Relaxed crystal structures

La3MgS4 (R-3m), relaxed in r2SCAN:
{"group": "R-3m", "cell": {"a": 4.016, "c": 40.585}, "sites": [["Mg", "3a", 0, 0, 0], ["La", "3b", 0, 0, 0.5], ["La", "6c", 0, 0, 0.2525], ["S", "6c", 0, 0, 0.123], ["S", "6c", 0, 0, 0.3674]]}

La5Mg3N7 (P63/mmc), relaxed in r2SCAN:
{"group": "P6_3/mmc", "cell": {"a": 3.678, "c": 42.678}, "sites": [["La", "2a", 0, 0, 0], ["La", "4f", "2/3", "1/3", 0.0727], ["La", "4f", "1/3", "2/3", 0.1455], ["Mg", "4e", 0, 0, 0.2027], ["Mg", "2d", "2/3", "1/3", 0.25], ["N", "4f", "1/3", "2/3", 0.0364], ["N", "4e", 0, 0, 0.1091], ["N", "4f", "2/3", "1/3", 0.1811], ["N", "2b", 0, 0, 0.25]]}

La3Mg2N4 (R-3m), relaxed in r2SCAN:
{"group": "R-3m", "cell": {"a": 3.669, "c": 37.541}, "sites": [["La", "3a", 0, 0, 0], ["La", "6c", 0, 0, 0.4132], ["Mg", "6c", 0, 0, 0.1887], ["N", "6c", 0, 0, 0.2895], ["N", "6c", 0, 0, 0.1302]]}

La7Mg2N8 (P-3m1), relaxed in r2SCAN:
{"group": "P-3m1", "cell": {"a": 3.715, "c": 24.754}, "sites": [["La", "1a", 0, 0, 0], ["La", "2d", "2/3", "1/3", 0.1227], ["La", "2d", "1/3", "2/3", 0.2454], ["La", "2c", 0, 0, 0.3689], ["Mg", "2d", "2/3", "1/3", 0.467], ["N", "2d", "1/3", "2/3", 0.0634], ["N", "2c", 0, 0, 0.1904], ["N", "2d", "2/3", "1/3", 0.318], ["N", "2d", "1/3", "2/3", 0.4449]]}

La7Mg2N8 (P-3m1), relaxed in PBEsol:
{"group": "P-3m1", "cell": {"a": 3.688, "c": 24.531}, "sites": [["La", "1a", 0, 0, 0], ["La", "2d", "2/3", "1/3", 0.1222], ["La", "2d", "1/3", "2/3", 0.2449], ["La", "2c", 0, 0, 0.3684], ["Mg", "2d", "2/3", "1/3", 0.4661], ["N", "2d", "1/3", "2/3", 0.0635], ["N", "2c", 0, 0, 0.1906], ["N", "2d", "2/3", "1/3", 0.3177], ["N", "2d", "1/3", "2/3", 0.4438]]}

La3MgH4 (P4/mmm), relaxed in r2SCAN:
{"group": "P4/mmm", "cell": {"a": 4.048, "c": 9.6}, "sites": [["La", "1c", 0.5, 0.5, 0], ["La", "2g", 0, 0, 0.284], ["Mg", "1d", 0.5, 0.5, 0.5], ["H", "4i", 0, 0.5, 0.1441]]}

La8Mg2N9 (R-3m), relaxed in r2SCAN:
{"group": "R-3m", "cell": {"a": 3.721, "c": 83.438}, "sites": [["La", "6c", 0, 0, 0.3515], ["La", "6c", 0, 0, 0.0545], ["La", "6c", 0, 0, 0.2423], ["La", "6c", 0, 0, 0.4611], ["Mg", "6c", 0, 0, 0.1569], ["N", "3a", 0, 0, 0], ["N", "6c", 0, 0, 0.2958], ["N", "6c", 0, 0, 0.4085], ["N", "6c", 0, 0, 0.1128], ["N", "6c", 0, 0, 0.183]]}

La7Mg2N8 (P63/mmc), relaxed in r2SCAN:
{"group": "P6_3/mmc", "cell": {"a": 3.7, "c": 49.708}, "sites": [["La", "2b", 0, 0, 0.25], ["La", "4f", "2/3", "1/3", 0.1883], ["La", "4f", "1/3", "2/3", 0.1271], ["La", "4e", 0, 0, 0.0655], ["Mg", "4f", "2/3", "1/3", 0.0165], ["N", "4f", "1/3", "2/3", 0.2177], ["N", "4e", 0, 0, 0.1548], ["N", "4f", "2/3", "1/3", 0.091], ["N", "4f", "1/3", "2/3", 0.0275]]}

La7Mg2N8 (R-3m), relaxed in r2SCAN:
{"group": "R-3m", "cell": {"a": 7.341, "c": 19.331}, "sites": [["La", "3b", 0, 0, 0.5], ["La", "9d", 0.5, 0, 0.5], ["La", "9e", 0.5, 0, 0], ["Mg", "6c", 0, 0, 0.0638], ["N", "6c", 0, 0, 0.2527], ["N", "18h", 0.1623, 0.8377, 0.0869]]}

La5Mg2N6 (P63/mmc), relaxed in r2SCAN:
{"group": "P6_3/mmc", "cell": {"a": 3.687, "c": 37.406}, "sites": [["La", "2d", "2/3", "1/3", 0.25], ["La", "4f", "1/3", "2/3", 0.1689], ["La", "4e", 0, 0, 0.0872], ["Mg", "4f", "2/3", "1/3", 0.022], ["N", "4e", 0, 0, 0.2064], ["N", "4f", "2/3", "1/3", 0.1214], ["N", "4f", "1/3", "2/3", 0.0366]]}
